Relaxed structures: F-43m CdSe(110) on Immm K2PtS2(011)

4 cells of CdSe(110) on 5 of K2PtS2(011), with [001] along [11-1]; the film is strained by +2.2% and −2.3% in the plane and +0.1% along its normal. The learned potential PET-MAD placed the film on the substrate, for up to three pairs of terminations. DFT then relaxed up to 6 Å on each side of the interface, with the rest of the substrate held and the rest of the film rigid, and the same atoms of each slab alone.

The interface (44 Cd, 40 K, 20 Pt, 40 S and 44 Se atoms), relaxed in r2SCAN+rVV10:
188
Lattice="1.8051 5.8401 0 -16.2456 5.8401 0 0 0 57.6" pbc="T T F"
K -0.001 1.288 6.563
K -12.636 7.128 6.563
K -9.026 7.128 6.563
K -5.416 7.128 6.563
K -1.806 7.128 6.563
S -9.029 3.858 6.929
S -5.419 3.858 6.929
S -1.809 3.858 6.929
S -14.444 9.698 6.929
S -10.834 9.698 6.929
Pt -10.836 4.74 8.174
Pt -7.226 4.74 8.174
Pt -3.615 4.74 8.174
Pt -0.005 4.74 8.174
Pt -12.641 10.58 8.174
S -12.639 5.673 9.399
S -9.029 5.673 9.399
S -5.419 5.673 9.399
S -1.809 5.673 9.399
S -14.445 11.513 9.399
K -5.416 2.476 9.931
K -1.806 2.476 9.931
K -14.442 8.316 9.931
K -10.831 8.316 9.931
K -7.221 8.316 9.931
K -14.441 5.433 12.051
K -10.83 5.433 12.051
K -7.22 5.433 12.051
K -3.61 5.433 12.051
K 0 5.433 12.051
S -3.61 2.225 12.557
S 0 2.225 12.557
S -12.635 8.065 12.557
S -9.025 8.065 12.557
S -5.415 8.065 12.557
Pt -5.415 3.152 13.781
Pt -1.805 3.152 13.781
Pt -14.441 8.993 13.781
Pt -10.83 8.993 13.781
Pt -7.22 8.993 13.781
S -10.83 4.08 15.004
S -7.22 4.08 15.004
S -3.61 4.08 15.004
S 0 4.08 15.004
S -12.635 9.92 15.004
K 0 0.871 15.51
K -12.636 6.712 15.51
K -9.025 6.712 15.51
K -5.415 6.712 15.51
K -1.805 6.712 15.51
K -9.025 3.857 17.674
K -5.415 3.857 17.674
K -1.805 3.857 17.674
K -14.441 9.697 17.674
K -10.83 9.697 17.674
S -1.805 0.648 18.18
S -14.441 6.489 18.18
S -10.83 6.489 18.18
S -7.22 6.489 18.18
S -3.61 6.489 18.18
Pt -3.61 1.576 19.404
Pt 0 1.576 19.404
Pt -12.636 7.416 19.404
Pt -9.025 7.416 19.404
Pt -5.415 7.416 19.404
S -5.415 2.504 20.628
S -1.805 2.504 20.628
S -14.441 8.344 20.628
S -10.83 8.344 20.628
S -7.22 8.344 20.628
K -10.83 5.135 21.134
K -7.22 5.135 21.134
K -3.61 5.135 21.134
K 0 5.135 21.134
K -12.636 10.976 21.134
K -12.638 8.082 23.208
K -8.991 8.154 23.23
K -3.622 2.195 23.335
K -0.029 2.199 23.283
K -5.4 8.132 23.337
S -12.617 4.845 23.655
S -14.544 10.687 23.728
S -8.9 4.944 23.78
S -1.901 4.858 23.949
S -5.348 4.978 23.942
Pt -14.452 5.735 24.879
Pt -10.823 5.839 24.867
Pt -0.001 5.719 25.106
Pt -7.213 5.919 25.094
Pt -3.596 5.824 25.27
S -12.653 6.656 26.068
S -9.095 6.912 26.095
S 0.054 0.707 26.256
S -5.431 6.886 26.394
S -1.714 6.59 26.532
K -14.419 9.114 26.518
K -10.922 9.35 26.556
K -1.75 3.237 26.738
K -5.412 3.493 26.752
K -9.11 3.753 26.846
Cd -1.389 5.767 29.037
Cd -5.447 6.541 29.045
Se 0.248 3.614 29.25
Se -3.748 4.571 29.2
Se -8.005 5.978 29.245
Se -12.014 7.788 29.277
Cd -9.519 7.897 29.987
Cd -13.556 9.717 30.043
Se -4.957 8.267 31.19
Se -2.754 1.191 31.338
Cd -0.322 2.119 31.308
Cd -4.276 3.367 31.431
Cd -12.334 6.271 31.43
Se -10.753 4.125 31.462
Cd -8.102 4.676 31.488
Se -14.907 5.823 31.63
Cd -1.292 5.591 33.539
Cd -5.319 7.054 33.523
Se 0.214 3.412 33.58
Se -3.838 4.846 33.578
Se -7.863 6.293 33.58
Se -11.932 7.791 33.588
Cd -9.388 8.473 33.615
Cd -13.494 9.939 33.627
Se -2.696 1.21 35.736
Cd -0.159 1.927 35.736
Se -6.757 2.67 35.736
Cd -4.22 3.388 35.736
Se -10.819 4.13 35.736
Cd -8.281 4.848 35.736
Se -14.88 5.59 35.736
Cd -12.343 6.308 35.736
Se 0.238 3.4 37.9
Se -3.824 4.86 37.9
Cd -1.287 5.577 37.9
Se -7.885 6.32 37.9
Cd -5.348 7.038 37.9
Se -11.947 7.78 37.9
Cd -9.409 8.498 37.9
Cd -13.471 9.958 37.9
Se -2.696 1.21 40.063
Cd -0.159 1.927 40.063
Se -6.757 2.67 40.063
Cd -4.22 3.388 40.063
Se -10.819 4.13 40.063
Cd -8.281 4.848 40.063
Se -14.88 5.59 40.063
Cd -12.343 6.308 40.063
Se 0.238 3.4 42.226
Se -3.824 4.86 42.226
Cd -1.287 5.577 42.226
Se -7.885 6.32 42.226
Cd -5.348 7.038 42.226
Se -11.947 7.78 42.226
Cd -9.409 8.498 42.226
Cd -13.471 9.958 42.226
Se -2.696 1.21 44.39
Cd -0.159 1.927 44.39
Se -6.757 2.67 44.39
Cd -4.22 3.388 44.39
Se -10.819 4.13 44.39
Cd -8.281 4.848 44.39
Se -14.88 5.59 44.39
Cd -12.343 6.308 44.39
Cd -1.297 5.534 46.496
Cd -5.358 6.994 46.496
Cd -9.42 8.454 46.496
Cd -13.481 9.914 46.496
Se 0.224 3.357 46.587
Se -3.837 4.816 46.587
Se -7.899 6.277 46.587
Se -11.96 7.737 46.587
Se -2.708 1.193 48.654
Se -6.77 2.653 48.654
Se -10.831 4.113 48.654
Se -14.892 5.573 48.654
Cd -0.176 1.913 48.824
Cd -4.237 3.373 48.824
Cd -8.299 4.833 48.824
Cd -12.36 6.293 48.824
Cd -1.396 5.109 50.319
Cd -5.458 6.569 50.319
Cd -9.519 8.029 50.319
Cd -13.58 9.489 50.319
Se 0.217 3.237 51.05
Se -3.844 4.697 51.05
Se -7.906 6.157 51.05
Se -11.967 7.617 51.05

The strained slab of F-43m CdSe(110) alone (44 Cd and 44 Se atoms), relaxed in r2SCAN+rVV10:
88
Lattice="1.8051 5.8401 0 -16.2456 5.8401 0 0 0 35.84" pbc="T T F"
Se 0.239 3.247 6.934
Se -3.823 4.707 6.934
Se -7.884 6.167 6.934
Se -11.945 7.628 6.934
Cd -1.374 5.12 7.662
Cd -5.436 6.58 7.662
Cd -9.497 8.04 7.662
Cd -13.558 9.5 7.662
Cd -0.156 1.932 9.164
Cd -4.218 3.392 9.164
Cd -8.279 4.852 9.164
Cd -12.34 6.312 9.164
Se -2.691 1.208 9.326
Se -6.752 2.668 9.326
Se -10.814 4.128 9.326
Se -14.875 5.588 9.326
Se 0.242 3.374 11.399
Se -3.82 4.834 11.399
Se -7.881 6.294 11.399
Se -11.943 7.755 11.399
Cd -1.275 5.551 11.483
Cd -5.337 7.011 11.483
Cd -9.398 8.471 11.483
Cd -13.46 9.931 11.483
Se -2.687 1.228 13.593
Cd -0.15 1.946 13.593
Se -6.749 2.688 13.593
Cd -4.212 3.406 13.593
Se -10.81 4.149 13.593
Cd -8.273 4.866 13.593
Se -14.872 5.609 13.593
Cd -12.334 6.326 13.593
Se 0.246 3.419 15.757
Se -3.815 4.879 15.757
Cd -1.278 5.596 15.757
Se -7.877 6.339 15.757
Cd -5.34 7.056 15.757
Se -11.938 7.799 15.757
Cd -9.401 8.516 15.757
Cd -13.463 9.976 15.757
Se -2.687 1.228 17.92
Cd -0.15 1.946 17.92
Se -6.749 2.688 17.92
Cd -4.212 3.406 17.92
Se -10.81 4.149 17.92
Cd -8.273 4.866 17.92
Se -14.872 5.609 17.92
Cd -12.334 6.326 17.92
Se 0.246 3.419 20.083
Se -3.815 4.879 20.083
Cd -1.278 5.596 20.084
Se -7.877 6.339 20.083
Cd -5.34 7.056 20.084
Se -11.938 7.799 20.083
Cd -9.401 8.516 20.084
Cd -13.463 9.976 20.084
Se -2.687 1.228 22.247
Cd -0.15 1.946 22.247
Se -6.749 2.688 22.247
Cd -4.212 3.406 22.247
Se -10.81 4.149 22.247
Cd -8.273 4.866 22.247
Se -14.872 5.609 22.247
Cd -12.334 6.326 22.247
Se 0.232 3.375 24.444
Se -3.829 4.835 24.444
Cd -1.289 5.552 24.353
Se -7.891 6.295 24.444
Cd -5.35 7.012 24.353
Se -11.952 7.755 24.444
Cd -9.412 8.472 24.353
Cd -13.473 9.932 24.353
Se -2.7 1.211 26.511
Se -6.761 2.671 26.511
Se -10.823 4.131 26.511
Se -14.884 5.591 26.511
Cd -0.168 1.931 26.681
Cd -4.229 3.391 26.681
Cd -8.29 4.851 26.681
Cd -12.352 6.311 26.681
Cd -1.388 5.127 28.176
Cd -5.449 6.587 28.176
Cd -9.511 8.047 28.176
Cd -13.572 9.507 28.176
Se 0.226 3.255 28.907
Se -3.836 4.715 28.907
Se -7.897 6.176 28.907
Se -11.959 7.636 28.907
